Relaxed structures: In2ZrSe3

Biaxial strain was applied to In2ZrSe3 in the (010) plane. Positive strain is tensile. Indices refer to the conventional cell of the ordered crystal (P21/m). The atoms and the rest of the lattice relaxed, so that the only stress is the imposed one.

In2ZrSe3 (P21/m), relaxed in r2SCAN+rVV10 (VASP):
{"group": "P2_1/m", "cell": {"a": 8.137, "b": 3.862, "c": 10.462, "beta": 97.78}, "sites": [["In", "2e", 0.053, 0.75, 0.1729], ["In", "2e", 0.2565, 0.25, 0.5043], ["Se", "2e", 0.131, 0.75, 0.6817], ["Se", "2e", 0.2966, 0.25, 0.9877], ["Se", "2e", 0.4527, 0.75, 0.2946], ["Zr", "2e", 0.4151, 0.75, 0.8381]]}

In2ZrSe3 (P21/m), -2.4% biaxial strain in the (010) plane, relaxed in r2SCAN+rVV10 (VASP):
{"group": "P2_1/m", "cell": {"a": 7.957, "b": 3.895, "c": 10.194, "beta": 97.87}, "sites": [["In", "2e", 0.0624, 0.75, 0.1763], ["In", "2e", 0.2536, 0.25, 0.4976], ["Se", "2e", 0.1272, 0.75, 0.6765], ["Se", "2e", 0.2894, 0.25, 0.9887], ["Se", "2e", 0.4524, 0.75, 0.2972], ["Zr", "2e", 0.4148, 0.75, 0.8387]]}

In2ZrSe3 (P21/m), -2.4% biaxial strain in the (010) plane, relaxed in rev-vdW-DF2 (VASP) (doubtful: the result may have an error that comes from the set-up or the analysis):
{"group": "P2_1/m", "cell": {"a": 7.838, "b": 3.906, "c": 10.308, "beta": 96.98}, "sites": [["In", "2e", 0.0681, 0.75, 0.169], ["In", "2e", 0.2533, 0.25, 0.4993], ["Se", "2e", 0.1236, 0.75, 0.6817], ["Se", "2e", 0.287, 0.25, 0.9899], ["Se", "2e", 0.4471, 0.75, 0.2954], ["Zr", "2e", 0.4154, 0.75, 0.8404]]}

In2ZrSe3 (P21/m), -1.2% biaxial strain in the (010) plane, relaxed in r2SCAN+rVV10 (VASP):
{"group": "P2_1/m", "cell": {"a": 8.055, "b": 3.877, "c": 10.319, "beta": 97.87}, "sites": [["In", "2e", 0.058, 0.75, 0.1751], ["In", "2e", 0.2548, 0.25, 0.5003], ["Se", "2e", 0.1292, 0.75, 0.6787], ["Se", "2e", 0.2932, 0.25, 0.9882], ["Se", "2e", 0.4529, 0.75, 0.2962], ["Zr", "2e", 0.4148, 0.75, 0.8382]]}

In2ZrSe3 (P21/m), -1.2% biaxial strain in the (010) plane, relaxed in rev-vdW-DF2 (VASP) (doubtful: the result may have an error that comes from the set-up or the analysis):
{"group": "P2_1/m", "cell": {"a": 7.934, "b": 3.887, "c": 10.435, "beta": 96.98}, "sites": [["In", "2e", 0.0658, 0.75, 0.1674], ["In", "2e", 0.2545, 0.25, 0.502], ["Se", "2e", 0.1255, 0.75, 0.6837], ["Se", "2e", 0.291, 0.25, 0.9894], ["Se", "2e", 0.4472, 0.75, 0.2941], ["Zr", "2e", 0.4145, 0.75, 0.8393]]}

In2ZrSe3 (P21/m), +1.2% biaxial strain in the (010) plane, relaxed in r2SCAN+rVV10 (VASP):
{"group": "P2_1/m", "cell": {"a": 8.25, "b": 3.85, "c": 10.57, "beta": 97.87}, "sites": [["In", "2e", 0.0447, 0.75, 0.1718], ["In", "2e", 0.2588, 0.25, 0.5066], ["Se", "2e", 0.1339, 0.75, 0.6832], ["Se", "2e", 0.3003, 0.25, 0.9872], ["Se", "2e", 0.454, 0.75, 0.2935], ["Zr", "2e", 0.4153, 0.75, 0.8378]]}

In2ZrSe3 (P21/m), +1.2% biaxial strain in the (010) plane, relaxed in rev-vdW-DF2 (VASP) (doubtful: the result may have an error that comes from the set-up or the analysis):
{"group": "P2_1/m", "cell": {"a": 8.127, "b": 3.856, "c": 10.689, "beta": 96.98}, "sites": [["In", "2e", 0.0592, 0.75, 0.1644], ["In", "2e", 0.2586, 0.25, 0.5093], ["Se", "2e", 0.1297, 0.75, 0.6884], ["Se", "2e", 0.2979, 0.25, 0.9886], ["Se", "2e", 0.4474, 0.75, 0.2906], ["Zr", "2e", 0.4135, 0.75, 0.8388]]}

In2ZrSe3 (P21/m), +2.4% biaxial strain in the (010) plane, relaxed in r2SCAN+rVV10 (VASP):
{"group": "P2_1/m", "cell": {"a": 8.348, "b": 3.84, "c": 10.695, "beta": 97.87}, "sites": [["In", "2e", 0.0364, 0.75, 0.169], ["In", "2e", 0.2614, 0.25, 0.5107], ["Se", "2e", 0.1366, 0.75, 0.6858], ["Se", "2e", 0.3037, 0.25, 0.9868], ["Se", "2e", 0.4546, 0.75, 0.2918], ["Zr", "2e", 0.4157, 0.75, 0.8379]]}

In2ZrSe3 (P21/m), +2.4% biaxial strain in the (010) plane, relaxed in rev-vdW-DF2 (VASP) (doubtful: the result may have an error that comes from the set-up or the analysis):
{"group": "P2_1/m", "cell": {"a": 8.223, "b": 3.844, "c": 10.815, "beta": 96.98}, "sites": [["In", "2e", 0.0544, 0.75, 0.1632], ["In", "2e", 0.2619, 0.25, 0.514], ["Se", "2e", 0.1326, 0.75, 0.6907], ["Se", "2e", 0.3006, 0.25, 0.9884], ["Se", "2e", 0.4476, 0.75, 0.2882], ["Zr", "2e", 0.4135, 0.75, 0.8393]]}

In2ZrSe3 (P21/m), +2.4% biaxial strain in the (010) plane, other dimensions held, relaxed in r2SCAN+rVV10 (VASP):
{"group": "P2_1/m", "cell": {"a": 8.348, "b": 3.862, "c": 10.695, "beta": 97.87}, "sites": [["In", "2e", 0.0355, 0.75, 0.1692], ["In", "2e", 0.2617, 0.25, 0.5111], ["Se", "2e", 0.1369, 0.75, 0.6859], ["Se", "2e", 0.304, 0.25, 0.9864], ["Se", "2e", 0.4548, 0.75, 0.2912], ["Zr", "2e", 0.416, 0.75, 0.838]]}

In2ZrSe3 (P21/m), +2.4% biaxial strain in the (010) plane, other dimensions held, relaxed in rev-vdW-DF2 (VASP) (doubtful: the result may have an error that comes from the set-up or the analysis):
{"group": "P2_1/m", "cell": {"a": 8.223, "b": 3.87, "c": 10.815, "beta": 96.98}, "sites": [["In", "2e", 0.054, 0.75, 0.1632], ["In", "2e", 0.2617, 0.25, 0.5148], ["Se", "2e", 0.1328, 0.75, 0.6912], ["Se", "2e", 0.301, 0.25, 0.988], ["Se", "2e", 0.448, 0.75, 0.2876], ["Zr", "2e", 0.4138, 0.75, 0.8395]]}
